Relaxed structures: Fm-3m KCl(100) on P3221 SiO2(10-11)

5 cells of KCl(100) on 3 of SiO2(10-11), with [031] along [1-10-1]; the film is strained by +4.8% and −2.0% in the plane and −0.1% along its normal. The learned potential PET-MAD placed the film on the substrate, for up to three pairs of terminations. DFT then relaxed up to 6 Å on each side of the interface, with the rest of the substrate held and the rest of the film rigid, and the same atoms of each slab alone.

The interface (30 Cl, 30 K, 108 O and 54 Si atoms), relaxed in r2SCAN+rVV10:
222
Lattice="-7.311 -6.8404 0 7.311 -6.8404 0 0 0 50.4" pbc="T T F"
O -4.094 -6.699 6.859
O 0.78 -6.699 6.859
O 5.654 -6.699 6.859
O -1.694 -8.196 7.006
O 3.18 -8.196 7.006
O 0.743 -1.355 7.006
Si -2.732 -6.988 7.469
Si 2.142 -6.988 7.469
Si 7.016 -6.988 7.469
O -3.172 -10.364 7.591
O 1.702 -10.364 7.591
O -0.735 -3.524 7.591
Si -1.994 -9.377 8.049
Si 2.88 -9.377 8.049
Si 0.443 -2.537 8.049
O 0.51 -12.634 8.203
O -1.927 -5.794 8.203
O 2.947 -5.794 8.203
Si 0.67 -11.102 8.596
O -0.741 -10.239 8.613
Si -1.767 -4.262 8.596
Si 3.107 -4.262 8.596
O -3.178 -3.399 8.613
O 1.696 -3.399 8.613
O -2.891 -8.199 9.048
O 1.983 -8.199 9.048
O -0.454 -1.358 9.048
O 1.455 -11.072 10.046
O -0.982 -4.232 10.046
O 3.892 -4.232 10.046
Si -3.702 -7.757 10.438
Si 1.172 -7.757 10.438
Si 6.046 -7.757 10.438
O -3.898 -6.143 10.417
O 0.976 -6.143 10.417
O 5.85 -6.143 10.417
O -5.158 -8.42 10.639
O -0.284 -8.42 10.639
O 4.59 -8.42 10.639
Si -4.792 -4.936 11.056
Si 0.082 -4.936 11.056
Si 4.956 -4.936 11.056
O -1.33 -10.636 11.635
O -2.744 -8.309 11.614
O 2.13 -8.309 11.614
O -3.767 -3.795 11.635
O 1.107 -3.795 11.635
O -0.307 -1.468 11.614
Si -1.305 -9.024 11.761
Si 3.569 -9.024 11.761
Si 1.132 -2.183 11.761
O -5.636 -5.576 12.271
O -0.762 -5.576 12.271
O 4.112 -5.576 12.271
O -0.762 -8.64 13.23
O 4.112 -8.64 13.23
O 1.675 -1.8 13.23
Si 1.132 -12.033 13.74
Si -1.305 -5.192 13.74
Si 3.569 -5.192 13.74
O -0.345 -12.648 13.935
O 1.107 -10.421 13.866
O -2.782 -5.807 13.935
O 2.092 -5.807 13.935
O -1.33 -3.581 13.866
O 3.544 -3.581 13.866
Si -4.701 -9.226 14.411
Si 0.173 -9.226 14.411
Si -2.264 -2.385 14.411
O -5.219 -5.804 14.888
O -0.345 -5.804 14.888
O 4.529 -5.804 14.888
O -3.767 -8.031 14.956
O 1.107 -8.031 14.956
O 5.981 -8.031 14.956
Si -3.742 -6.419 15.083
Si 1.132 -6.419 15.083
Si 6.006 -6.419 15.083
O -0.762 -9.812 15.593
O 4.112 -9.812 15.593
O 1.675 -2.971 15.593
O -0.762 -12.876 16.551
O -3.199 -6.035 16.551
O 1.675 -6.035 16.551
Si -1.305 -9.428 17.061
Si 3.569 -9.428 17.061
Si 1.132 -2.588 17.061
O -6.204 -7.816 17.188
O -1.33 -7.816 17.188
O 3.544 -7.816 17.188
O -2.782 -10.043 17.256
O 2.092 -10.043 17.256
O -0.345 -3.202 17.256
Si 0.173 -13.462 17.733
Si -2.264 -6.621 17.733
Si 2.61 -6.621 17.733
O -0.345 -10.04 18.209
O -2.782 -3.2 18.209
O 2.092 -3.2 18.209
O 1.107 -12.267 18.278
O -1.33 -5.426 18.278
O 3.544 -5.426 18.278
Si 1.132 -10.655 18.404
Si -1.305 -3.814 18.404
Si 3.569 -3.814 18.404
O -3.199 -7.207 18.914
O 1.675 -7.207 18.914
O 6.549 -7.207 18.914
O -3.199 -10.271 19.873
O 1.675 -10.271 19.873
O -0.762 -3.431 19.873
Si -3.744 -6.831 20.389
Si 1.157 -6.792 20.374
Si 6.027 -6.804 20.392
O 1.214 -5.172 20.403
O -1.302 -12.026 20.525
O -5.208 -7.462 20.581
O -0.339 -7.348 20.585
O -3.822 -5.226 20.576
O 4.546 -7.378 20.663
Si -2.22 -10.804 21.034
Si 0.256 -4.018 20.985
Si 2.59 -10.829 21.082
O 3.568 -9.643 21.538
O -2.774 -7.441 21.525
O 2.088 -7.415 21.535
O -0.304 -0.573 21.509
O -1.266 -9.617 21.563
O 1.147 -2.825 21.589
Si -1.278 -8.001 21.729
Si 1.152 -1.212 21.749
Si 3.558 -8.041 21.762
O -0.579 -4.739 22.177
O 4.144 -4.473 22.246
O 1.669 -11.277 22.354
O -5.641 -7.673 23.217
O -0.769 -7.622 23.201
O 3.976 -7.777 23.293
O -1.249 -2.556 23.396
Si -1.178 -4.146 23.541
Si 3.592 -4.145 23.709
O -2.615 -4.826 23.788
Si 1.256 -10.853 23.856
O 2.182 -4.913 23.907
O 1.133 -9.262 24.027
O -3.867 -9.429 24.05
O -0.144 -11.486 24.308
Si 5.203 -8.291 24.255
O 6.176 -6.979 24.308
Si -4.841 -8.179 24.547
Si -0.043 -8.206 24.535
O -3.761 -6.96 24.847
O 4.603 -4.803 24.802
O -0.239 -4.559 24.822
Si -1.285 -12.385 24.947
O 2.36 -11.405 24.933
Si -3.562 -5.395 24.937
Si 1.128 -5.388 25.002
O 0.942 -6.962 25.056
O 4.823 -8.828 25.668
O -0.935 -8.68 25.713
O 1.646 -1.659 25.836
K 2.537 -8.804 26.482
K -2.928 -9.773 26.823
Cl -2.745 -5.003 26.808
Cl 1.802 -4.981 26.943
Cl 6.101 -5.767 27.008
K -0.384 -2.61 27.052
K -5.599 -6.228 27.685
K -0.586 -7.473 28.025
Cl 0.805 -10.187 28.332
Cl -3.405 -7.711 28.834
Cl 0.022 -3.556 30.413
K -2.938 -5.105 30.955
K 5.908 -7.65 31.148
Cl -5.92 -6.355 31.126
Cl 4.521 -4.871 31.093
K 0.145 -10.354 31.173
K -4.44 -9.103 31.158
Cl 3.183 -9.018 31.153
Cl -0.927 -7.468 31.239
K 1.783 -6.24 31.165
Cl 0.133 -10.394 34.223
Cl -4.253 -9.026 34.223
K 3.058 -9.026 34.223
K -1.329 -7.658 34.223
Cl 5.982 -7.658 34.223
K -5.715 -6.29 34.223
Cl 1.596 -6.29 34.223
Cl -2.791 -4.922 34.223
K 4.52 -4.922 34.223
K 0.134 -3.554 34.223
K 0.133 -10.394 37.34
K -4.253 -9.026 37.34
Cl 3.058 -9.026 37.34
Cl -1.329 -7.658 37.34
K 5.982 -7.658 37.34
Cl -5.715 -6.29 37.34
K 1.596 -6.29 37.34
K -2.791 -4.922 37.34
Cl 4.52 -4.922 37.34
Cl 0.134 -3.554 37.34
Cl 0.127 -10.395 40.457
Cl -4.26 -9.027 40.457
K 3.07 -9.017 40.46
Cl 5.976 -7.659 40.457
K -1.317 -7.649 40.46
K -5.704 -6.281 40.46
Cl 1.589 -6.291 40.457
Cl -2.798 -4.923 40.457
K 4.532 -4.913 40.46
K 0.145 -3.545 40.46
K 0.134 -10.393 43.553
K -4.253 -9.024 43.553
Cl 3.057 -9.027 43.572
Cl -1.33 -7.658 43.572
K 5.982 -7.657 43.553
Cl -5.716 -6.29 43.572
K 1.596 -6.288 43.553
K -2.791 -4.92 43.553
Cl 4.519 -4.922 43.572
Cl 0.133 -3.554 43.572

The strained slab of Fm-3m KCl(100) alone (30 Cl and 30 K atoms), relaxed in r2SCAN+rVV10:
60
Lattice="-7.311 -6.8404 0 7.311 -6.8404 0 0 0 28.8" pbc="T T F"
Cl 0.088 -10.371 6.613
Cl -4.299 -9.005 6.617
K 3.012 -9.007 6.64
K -1.372 -7.639 6.642
Cl 5.936 -7.636 6.613
K -5.764 -6.269 6.637
Cl 1.549 -6.271 6.615
Cl -2.839 -4.904 6.614
K 4.473 -4.903 6.636
K 0.084 -3.538 6.639
K 0.1 -10.378 9.72
K -4.294 -9.013 9.719
Cl 3.02 -9.006 9.727
Cl -1.367 -7.642 9.726
K 5.952 -7.633 9.723
Cl -5.762 -6.277 9.723
K 1.558 -6.273 9.718
K -2.832 -4.906 9.722
Cl 4.479 -4.905 9.722
Cl 0.089 -3.538 9.724
Cl 0.092 -10.386 12.838
Cl -4.295 -9.018 12.838
K 3.016 -9.018 12.838
K -1.37 -7.65 12.838
Cl 5.941 -7.65 12.838
K -5.757 -6.282 12.838
Cl 1.554 -6.282 12.838
Cl -2.833 -4.913 12.838
K 4.478 -4.913 12.838
K 0.092 -3.545 12.838
K 0.092 -10.386 15.955
K -4.295 -9.018 15.955
Cl 3.016 -9.018 15.955
Cl -1.37 -7.65 15.955
K 5.941 -7.65 15.955
Cl -5.757 -6.282 15.955
K 1.554 -6.282 15.955
K -2.833 -4.913 15.955
Cl 4.478 -4.913 15.955
Cl 0.092 -3.545 15.955
Cl 0.085 -10.387 19.072
Cl -4.302 -9.019 19.072
K 3.028 -9.009 19.075
Cl 5.934 -7.651 19.072
K -1.359 -7.641 19.075
K -5.745 -6.272 19.075
Cl 1.547 -6.283 19.072
Cl -2.84 -4.915 19.072
K 4.49 -4.904 19.075
K 0.104 -3.536 19.075
K 0.092 -10.384 22.168
K -4.295 -9.016 22.168
Cl 3.015 -9.018 22.187
Cl -1.372 -7.65 22.187
K 5.941 -7.648 22.168
Cl -5.758 -6.282 22.187
K 1.554 -6.28 22.168
K -2.833 -4.912 22.168
Cl 4.477 -4.914 22.187
Cl 0.091 -3.546 22.187

The interface (30 Cl, 30 K, 108 O and 54 Si atoms), relaxed in r2SCAN+rVV10:
222
Lattice="-7.311 -6.8404 0 7.311 -6.8404 0 0 0 53.76" pbc="T T F"
O -0.618 -11.086 7.425
O -3.055 -4.245 7.425
O 1.819 -4.245 7.425
Si -1.241 -10.576 8.718
Si -3.678 -3.736 8.718
Si 1.196 -3.736 8.718
O -1.223 -8.845 8.918
O 3.651 -8.845 8.918
O 1.214 -2.004 8.918
O -2.802 -10.886 9.106
O 2.072 -10.886 9.106
O -0.365 -4.046 9.106
Si -1.845 -7.809 9.88
Si 3.029 -7.809 9.88
Si 0.592 -0.969 9.88
O -6.16 -6.359 9.976
O -1.286 -6.359 9.976
O 3.588 -6.359 9.976
O -0.416 -11.012 10.114
O -2.853 -4.172 10.114
O 2.021 -4.172 10.114
Si 1.095 -11.535 10.167
Si -1.342 -4.695 10.167
Si 3.532 -4.695 10.167
O -3.141 -8.167 10.723
O 1.733 -8.167 10.723
O -0.704 -1.326 10.723
O 1.631 -11.27 11.675
O -0.806 -4.429 11.675
O 4.068 -4.429 11.675
Si -3.751 -7.775 12.197
Si 1.123 -7.775 12.197
Si 5.997 -7.775 12.197
O -5.261 -8.377 12.292
O -0.387 -8.377 12.292
O 4.487 -8.377 12.292
O -3.767 -6.181 12.3
O 1.107 -6.181 12.3
O 5.981 -6.181 12.3
Si -4.716 -4.979 12.826
Si 0.158 -4.979 12.826
Si 5.032 -4.979 12.826
O -2.799 -8.429 13.312
O 2.075 -8.429 13.312
O -0.362 -1.588 13.312
O -1.33 -10.636 13.371
O -3.767 -3.795 13.371
O 1.107 -3.795 13.371
Si -1.305 -9.024 13.498
Si 3.569 -9.024 13.498
Si 1.132 -2.183 13.498
O -5.636 -5.576 14.008
O -0.762 -5.576 14.008
O 4.112 -5.576 14.008
O -0.762 -8.64 14.966
O 4.112 -8.64 14.966
O 1.675 -1.8 14.966
Si 1.132 -12.033 15.476
Si -1.305 -5.192 15.476
Si 3.569 -5.192 15.476
O 1.107 -10.421 15.603
O -1.33 -3.581 15.603
O 3.544 -3.581 15.603
O -0.345 -12.648 15.671
O -2.782 -5.807 15.671
O 2.092 -5.807 15.671
Si -4.701 -9.226 16.148
Si 0.173 -9.226 16.148
Si -2.264 -2.385 16.148
O -5.219 -5.804 16.625
O -0.345 -5.804 16.625
O 4.529 -5.804 16.625
O -3.767 -8.031 16.693
O 1.107 -8.031 16.693
O 5.981 -8.031 16.693
Si -3.742 -6.419 16.82
Si 1.132 -6.419 16.82
Si 6.006 -6.419 16.82
O -0.762 -9.812 17.329
O 4.112 -9.812 17.329
O 1.675 -2.971 17.329
O -0.762 -12.876 18.288
O -3.199 -6.035 18.288
O 1.675 -6.035 18.288
Si -1.305 -9.428 18.798
Si 3.569 -9.428 18.798
Si 1.132 -2.588 18.798
O -6.204 -7.816 18.924
O -1.33 -7.816 18.924
O 3.544 -7.816 18.924
O -2.782 -10.043 18.993
O 2.092 -10.043 18.993
O -0.345 -3.202 18.993
Si 0.173 -13.462 19.469
Si -2.264 -6.621 19.469
Si 2.61 -6.621 19.469
O -0.345 -10.04 19.946
O -2.782 -3.2 19.946
O 2.092 -3.2 19.946
O 1.107 -12.267 20.014
O -1.33 -5.426 20.014
O 3.544 -5.426 20.014
Si 1.132 -10.655 20.141
Si -1.305 -3.814 20.141
Si 3.569 -3.814 20.141
O -3.199 -7.207 20.651
O 1.675 -7.207 20.651
O 6.549 -7.207 20.651
O -3.199 -10.271 21.609
O 1.675 -10.271 21.609
O -0.762 -3.431 21.609
Si -3.74 -6.75 22.098
Si 1.074 -6.759 22.072
Si 5.998 -6.761 22.107
O -1.277 -11.994 22.213
O -0.425 -7.332 22.155
O 1.154 -5.173 22.24
O -3.693 -5.148 22.199
O -5.235 -7.307 22.263
O 4.452 -7.25 22.318
Si -2.226 -10.816 22.783
Si 2.657 -10.817 22.774
Si 0.213 -3.954 22.788
O -1.289 -9.569 23.196
O 3.59 -9.559 23.153
O 1.194 -2.743 23.186
O -0.359 -0.585 23.233
O -2.819 -7.378 23.335
Si -1.29 -7.986 23.366
O 1.945 -7.427 23.424
Si 1.136 -1.156 23.386
Si 3.606 -8 23.469
O 1.782 -11.369 23.989
O -0.674 -4.488 23.991
O 4.184 -4.493 23.997
O -0.493 -7.57 24.704
O -5.479 -7.65 24.822
O 4.087 -7.67 24.933
Si 1.058 -7.702 25.132
O 1.537 -9.187 25.363
Si 1.298 -10.819 25.467
O -3.321 -9.191 25.476
Si -4.075 -7.822 25.534
Si -1.196 -4.031 25.485
Si 3.761 -4.007 25.503
O -1.156 -2.398 25.51
O -0.254 -11.118 25.642
O -2.717 -4.532 25.562
O 2.19 -4.212 25.685
Si 5.302 -7.958 26.025
O 6.24 -6.686 26.032
O 1.512 -6.619 26.145
O -3.566 -6.742 26.496
O -0.207 -4.679 26.544
O 2.227 -11.453 26.579
O 4.692 -4.662 26.591
Si -1.059 -12.04 26.796
Si 1.351 -5.078 26.85
Si -3.547 -5.073 26.904
Cl 4.368 -8.326 27.772
O -0.475 -12.043 28.204
O 1.871 -4.928 28.282
O -2.92 -4.79 28.261
K 1.593 -2.93 30.318
K 2.425 -6.288 30.436
K 0.008 -11.852 30.608
Cl 1.379 -9.122 30.613
K -1.691 -7.901 30.649
K -3.348 -4.149 30.632
Cl -4.742 -6.899 30.666
Cl -2.897 -10.75 30.782
Cl -0.428 -5.119 30.885
K 1.23 -9.273 33.722
K -4.616 -6.625 33.739
Cl 2.763 -6.576 33.693
Cl 1.197 -2.485 33.696
Cl -0.201 -12.077 33.755
K -3.138 -10.666 33.779
K 5.639 -7.952 33.833
Cl -1.684 -7.937 33.778
K -0.226 -5.209 33.829
Cl -3.186 -3.809 33.755
K -0.224 -12.046 36.87
Cl -3.148 -10.678 36.87
Cl 1.238 -9.31 36.87
K -1.686 -7.942 36.87
Cl 5.625 -7.942 36.87
Cl -4.611 -6.574 36.87
K 2.7 -6.574 36.87
Cl -0.224 -5.206 36.87
K -3.149 -3.837 36.87
K 1.238 -2.469 36.87
Cl -0.224 -12.046 39.986
K -3.148 -10.678 39.986
K 1.238 -9.31 39.986
Cl -1.686 -7.942 39.986
K 5.625 -7.942 39.986
K -4.611 -6.574 39.986
Cl 2.7 -6.574 39.986
K -0.224 -5.206 39.986
Cl -3.149 -3.837 39.986
Cl 1.238 -2.469 39.986
K -0.236 -12.037 43.107
Cl -3.142 -10.679 43.104
Cl 1.245 -9.311 43.104
K -1.698 -7.933 43.107
Cl 5.632 -7.943 43.104
Cl -4.604 -6.575 43.104
K 2.688 -6.565 43.107
Cl -0.217 -5.207 43.104
K -3.16 -3.828 43.107
K 1.226 -2.46 43.107
Cl -0.223 -12.047 46.219
K -3.149 -10.677 46.2
K 1.238 -9.309 46.2
Cl -1.685 -7.942 46.219
K 5.625 -7.94 46.2
K -4.611 -6.572 46.2
Cl 2.701 -6.574 46.219
K -0.224 -5.204 46.2
Cl -3.148 -3.838 46.219
Cl 1.239 -2.47 46.219
